Relaxed structures: amorphous Ta91Zn9 oxide

A learned potential made each cell by melting and quenching, and DFT then relaxed it at 0 K.

A cell of the glass, with its volume free (O68Ta26Zn3), relaxed in r2SCAN+rVV10:
97
Lattice="11.032 0 0 0 11.032 0 0 0 11.032" pbc="T T T"
O 8.802 9.789 0.004
O 6.895 0.729 0.133
Ta 10.823 10.152 0.461
O 0.664 4.871 0.712
O 5.244 9.969 0.674
O 5.849 3.681 0.94
O 9.55 3.024 1.044
O 8.765 5.998 1.015
O 1.537 9.996 0.99
Ta 7.117 10.066 1.108
O 7.548 8.124 1.187
Zn 3.423 9.976 1.228
O 5.653 6.31 1.302
O 10.357 8.338 1.546
O 1.26 1.964 1.617
O 2.896 5.675 1.607
O 10.057 0.328 1.718
Ta 10.443 2.078 2.432
O 3.504 8.313 2.423
Ta 7.367 6.577 2.483
Ta 1.243 4.831 2.57
O 4.261 2.245 2.731
Ta 4.448 6.583 2.651
Ta 5.91 3.382 2.802
O 7.203 10.352 2.873
O 7.055 2.029 2.974
O 10.778 3.88 3.141
O 7.251 4.806 3.058
O 0.827 6.499 3.238
O 3.191 10.812 3.165
Ta 10.534 7.977 3.423
O 4.541 4.913 3.498
O 8.862 7.139 3.479
O 6 7.362 3.55
Ta 2.785 1.639 3.699
O 2.257 3.598 3.776
O 0.843 1.105 3.932
O 9.799 9.705 3.875
O 9.475 1.563 4.014
O 1.106 9.106 4.14
Ta 2.917 9.099 4.108
Zn 7.515 0.658 4.207
O 3.51 7.316 4.786
Ta 10.479 0.071 4.882
O 5.816 3.425 5.077
Zn 3.851 3.93 5.097
O 10.481 7.402 5.318
O 3.572 1.53 5.381
O 3.528 9.932 5.673
O 8.802 0.071 5.865
O 6.412 0.923 5.899
O 8.293 5.474 6.049
O 5.628 5.967 5.975
Ta 6.752 4.446 6.371
Ta 4.812 0.061 6.505
O 3.118 4.961 6.533
O 0.398 10.724 6.465
Ta 3.915 6.61 6.569
Ta 9.59 6.744 6.728
O 5.862 9.528 6.808
O 0.391 2.231 6.937
O 8.083 2.956 6.869
O 10.677 5.102 7.065
O 8.131 7.934 7.117
Ta 8.008 1.179 7.263
O 2.559 7.638 7.514
O 10.864 7.629 7.879
Ta 0.504 3.808 8.038
O 6.071 4.344 8.122
O 5.092 7.181 8.116
O 4.295 0.347 8.217
Ta 0.445 0.651 8.166
Ta 6.54 8.322 8.179
O 9.613 0.704 8.291
O 6.801 0.884 8.58
O 1.54 10.073 8.649
Ta 1.296 8.222 8.82
O 1.675 2.073 8.959
O 1.758 4.865 8.984
O 10.324 3.525 9.4
O 6.055 9.661 9.417
O 7.71 7.596 9.621
O 5.12 2.354 9.785
Ta 5.425 0.38 10.019
O 9.977 6.176 9.962
Ta 5.767 4.025 10.073
O 10.754 8.695 10.13
O 7.726 4.264 10.188
O 4.31 5.274 10.161
O 0.311 0.605 10.3
O 2.109 7.224 10.267
Ta 2.484 5.374 10.682
Ta 2.029 1.699 10.848
O 3.535 0.588 10.863
Ta 9.431 4.531 10.855
Ta 9.088 7.686 10.869
O 2.723 3.377 10.995

A cell of the glass, with its volume free (O68Ta26Zn3), relaxed in r2SCAN+rVV10:
97
Lattice="11.044 0 0 0 11.044 0 0 0 11.044" pbc="T T T"
Ta 8.653 3.681 0.019
O 6.75 3.995 0.024
O 3.521 7.825 0.052
Ta 2.265 1.189 0.326
O 8.883 5.512 0.45
Ta 1.655 7.222 0.468
O 0.944 5.472 0.631
O 5.192 10.239 0.73
O 6.192 1.723 0.979
O 0.535 1.467 1.082
O 10.937 7.832 1.146
Ta 9.2 7.276 1.164
O 5.824 7.826 1.394
O 2.168 10.38 1.356
O 9.11 2.781 1.535
O 8.288 8.925 1.574
O 3.53 1.411 1.899
Ta 5.29 0.522 2.018
O 2.239 7.736 2.226
O 9.624 0.453 2.29
Ta 10.652 2.222 2.586
O 9.014 6.494 2.873
Ta 2.535 9.485 2.945
O 1.491 2.798 2.973
Ta 8.654 10.17 2.991
O 5.866 5.699 3.112
O 4.393 9.428 3.082
O 6.817 10.966 3.084
Ta 5.436 7.571 3.212
O 10.253 4.047 3.323
O 4.298 3.483 3.436
O 7.084 2.671 3.663
Ta 2.984 2.092 3.816
O 10.001 9.116 3.763
O 2.309 0.231 3.985
O 4.88 1.015 3.989
Ta 5.917 4.1 4.158
O 6.867 8.05 4.295
O 10.576 1.567 4.376
Ta 9.732 5.465 4.385
O 0.232 6.611 4.36
O 3.946 7.127 4.387
O 1.634 8.895 4.627
O 8.425 11.01 4.82
Ta 6.725 1.132 4.877
O 7.67 5.27 5.039
Ta 10.928 8.289 5.216
O 2.336 2.644 5.536
O 9.209 7.306 5.571
O 4.895 4.797 5.662
O 5.753 2.647 5.763
Zn 1.761 10.641 5.77
Ta 9.877 0.916 6.016
O 10.499 4.572 5.965
O 2.14 5.307 6.05
Ta 7.359 6.95 6.01
O 10.851 10.327 5.979
O 8.227 2.044 6.065
Ta 3.739 6.427 6.178
O 6.234 10.938 6.355
Ta 1.076 3.736 6.524
O 5.553 7.21 6.494
O 10.976 2.096 6.974
O 0.202 8.066 7.102
O 2.905 10.704 7.18
Ta 4.915 3.563 7.364
O 2.875 7.592 7.404
O 7.616 8.614 7.367
O 3.945 2.031 7.739
O 7.77 6.104 7.742
O 8.709 0.215 7.789
O 4.193 5.318 7.796
Zn 8.188 2.378 7.951
Ta 7.061 10.481 7.987
O 6.54 3.371 8.23
O 1.693 3.713 8.264
Ta 1.264 7.268 8.419
Ta 3.671 0.317 8.7
O 0.193 5.775 8.675
O 6.005 0.75 8.916
Ta 7.524 7.478 9.027
O 4.335 9.653 9.27
O 6.85 9.283 9.627
O 2.014 0.34 9.694
O 4.603 3.738 9.659
Zn 4.342 5.65 9.706
O 2.41 6.033 9.82
O 5.863 6.932 9.843
O 8.029 2.24 9.856
Ta 1.039 4.405 10
O 1.085 8.29 9.967
O 10.344 3.681 10.072
Ta 5.905 2.483 10.18
O 8.918 7.616 10.184
O 4.136 1.371 10.46
Ta 5.13 8.653 10.727
O 2.038 3.04 10.832

A cell of the glass, with its volume free (O68Ta26Zn3), relaxed in r2SCAN+rVV10:
97
Lattice="10.9288 0 0 0 10.9288 0 0 0 10.9288" pbc="T T T"
O 7.062 9.859 0.012
O 9.741 2.782 0.099
Ta 7.682 2.907 0.133
O 4.599 8.003 0.332
O 9.884 7.03 0.354
Ta 4.396 3.526 0.591
O 1.893 6.783 0.583
Ta 2.692 0.456 0.735
O 4.58 10.762 0.735
O 9.923 0.159 0.764
O 7.743 4.736 0.905
O 1.163 1.564 0.953
Ta 5.681 9.364 1.081
O 4.618 5.553 1.203
Ta 8.305 6.472 1.156
O 2.156 9.51 1.2
O 5.968 2.727 1.486
Ta 10.426 1.839 1.829
O 8.324 2.146 1.959
O 3.054 3.64 1.996
O 7.249 7.859 2.086
O 0.283 3.503 2.347
Ta 1.791 8.149 2.449
O 2.941 0.686 2.646
O 9.173 5.882 2.731
O 3.54 7.406 2.797
O 10.877 7.98 2.878
O 5.665 9.62 2.985
O 1.286 6.046 3.176
O 0.073 0.867 3.31
Ta 6.985 2.925 3.26
Ta 4.7 5.984 3.338
Ta 1.765 4.127 3.408
O 6.061 4.568 3.381
O 1.994 9.433 3.857
Ta 7.16 8.46 3.988
Zn 4.862 0.021 4.117
Ta 10.45 6.411 4.063
O 8.532 3.438 4.156
O 3.438 5.044 4.247
Ta 1.818 0.662 4.262
O 6.205 1.608 4.3
O 5.74 7.163 4.435
O 1.894 2.557 4.468
O 8.749 7.633 4.549
O 7.746 10.101 4.463
O 0.104 4.532 4.679
O 3.405 0.447 5.336
O 0.291 7.428 5.586
Zn 7.092 0.45 5.744
Zn 1.404 8.965 5.668
O 0.738 10.898 5.72
Ta 9.536 3.701 5.813
O 9.968 1.827 5.949
O 9.295 5.725 5.869
O 5.484 10.236 5.987
O 9.616 9.395 6.373
O 7.751 3.293 6.63
Ta 9.487 7.514 6.715
Ta 10.134 0.191 6.969
O 2.75 9.328 7.015
O 2.295 4.305 7.113
Ta 4.162 10.867 7.232
O 7.716 7.695 7.263
O 8.131 0.404 7.353
O 3.117 1.475 7.617
O 10.321 3.881 7.557
O 4.916 3.463 7.726
O 6.786 5.525 7.896
Ta 6.709 3.74 8.137
O 0.491 10.049 8.053
O 5.705 0.742 8.18
Ta 3.045 3.29 8.294
O 10.409 7.137 8.335
Ta 6.51 7.256 8.747
O 6.151 9.114 8.668
O 10.286 1.233 8.773
Ta 2.092 9.315 8.86
O 4.715 6.711 9.013
Ta 7.164 10.709 9.024
O 3.783 10.057 9.064
O 2.245 7.372 9.194
O 8.982 9.871 9.188
O 1.426 2.826 9.326
Ta 10.565 3.257 9.295
O 8.347 3.587 9.293
O 3.467 4.579 10.044
O 0.136 5.005 9.978
Ta 0.391 6.843 10.05
Ta 10.505 10.575 10.031
O 1.629 10.928 10.03
O 5.999 3.604 10.13
O 7.422 1.258 10.206
O 0.424 8.83 10.214
O 7.34 7.006 10.367
Ta 3.638 6.501 10.595
O 3.643 1.998 10.785

A cell of the glass, with its volume free (O68Ta26Zn3), relaxed in r2SCAN+rVV10:
97
Lattice="10.989 0 0 0 10.989 0 0 0 10.989" pbc="T T T"
O 2.622 9.354 0.032
O 6.23 9.689 0.181
O 0.359 5.279 0.352
O 4.425 6.31 0.381
O 4.057 1.339 0.613
O 10.325 10.938 0.554
O 8.929 4.782 0.666
O 10.649 2.599 0.777
Ta 2.769 10.954 0.924
Ta 5.143 2.714 1.292
O 6.53 1.121 1.537
O 7.056 3.471 1.643
O 3.835 3.99 1.607
Ta 10.403 4.254 1.762
Ta 3.749 5.883 2.012
Ta 6.059 10.29 1.966
O 2.019 6.63 2.114
O 4.229 10.209 2.124
O 10.91 8.843 2.24
O 1.502 0.121 2.263
Ta 10.556 10.804 2.428
O 8.895 0.758 2.623
O 1.133 3.645 2.62
O 6.862 8.809 2.813
O 10.533 5.841 2.904
O 5.124 6.833 2.9
O 9.197 3.385 2.994
Ta 7.663 2.149 3.104
Ta 0.618 7.443 3.241
O 5.563 2.696 3.337
O 6.669 0.297 3.842
O 0.142 1.245 3.941
O 3.7 4.942 3.941
O 3.042 2.164 4.198
Ta 1.299 2.768 4.207
Ta 6.326 7.543 4.207
O 7.659 6.336 4.336
O 2.169 7.963 4.285
O 10.189 10.073 4.318
Zn 9.476 5.732 4.639
Ta 4.431 3.512 4.777
O 10.517 7.413 4.826
O 4.64 9.891 4.892
O 7.766 2.493 4.959
O 0.845 4.124 5.394
O 7.216 8.961 5.392
O 4.82 7.395 5.469
Ta 3.371 8.637 5.534
Zn 9.2 8.7 5.509
Ta 0.313 0.036 5.619
O 1.966 10.292 5.589
Ta 6.289 10.695 5.601
O 5.983 4.194 5.654
O 9.492 4.347 5.949
O 5.055 1.208 6.235
O 0.576 1.833 6.373
O 3.417 3.557 6.394
Ta 7.62 3.706 6.498
O 7.726 0.399 6.709
O 10.287 10.036 6.845
Ta 10.895 3.565 7.092
O 7.742 5.526 7.201
O 2.771 8.291 7.263
O 9.148 7.943 7.388
O 9.166 2.557 7.458
O 5.585 9.949 7.459
O 1.446 4.75 7.714
O 6.814 2.686 7.916
Ta 4.663 0.881 8.066
Ta 3.343 4.162 8.203
O 4.609 5.432 8.268
Ta 8.067 1.149 8.438
O 10.129 5.29 8.6
Ta 8.56 6.496 8.602
O 3.319 10.681 8.579
Ta 9.876 9.326 8.675
O 3.919 2.432 8.758
O 9.932 0.488 8.918
O 0.26 2.881 8.998
O 6.949 7.7 9
O 0.756 9.516 9.009
O 8.063 10.076 8.991
Ta 2.559 8.836 9.114
O 6.171 0.596 9.231
Ta 6.144 9.36 9.251
O 4.483 8.381 9.41
O 1.759 7.104 9.498
Ta 0.936 5.438 9.615
Zn 5.358 6.395 9.726
O 7.316 5.413 9.766
O 9.624 7.786 9.768
O 2.497 4.448 9.946
O 8.473 2.283 10.102
Ta 10.928 1.486 10.305
O 1.684 0.931 10.597
O 5.695 3.428 10.616
Ta 7.593 3.82 10.763
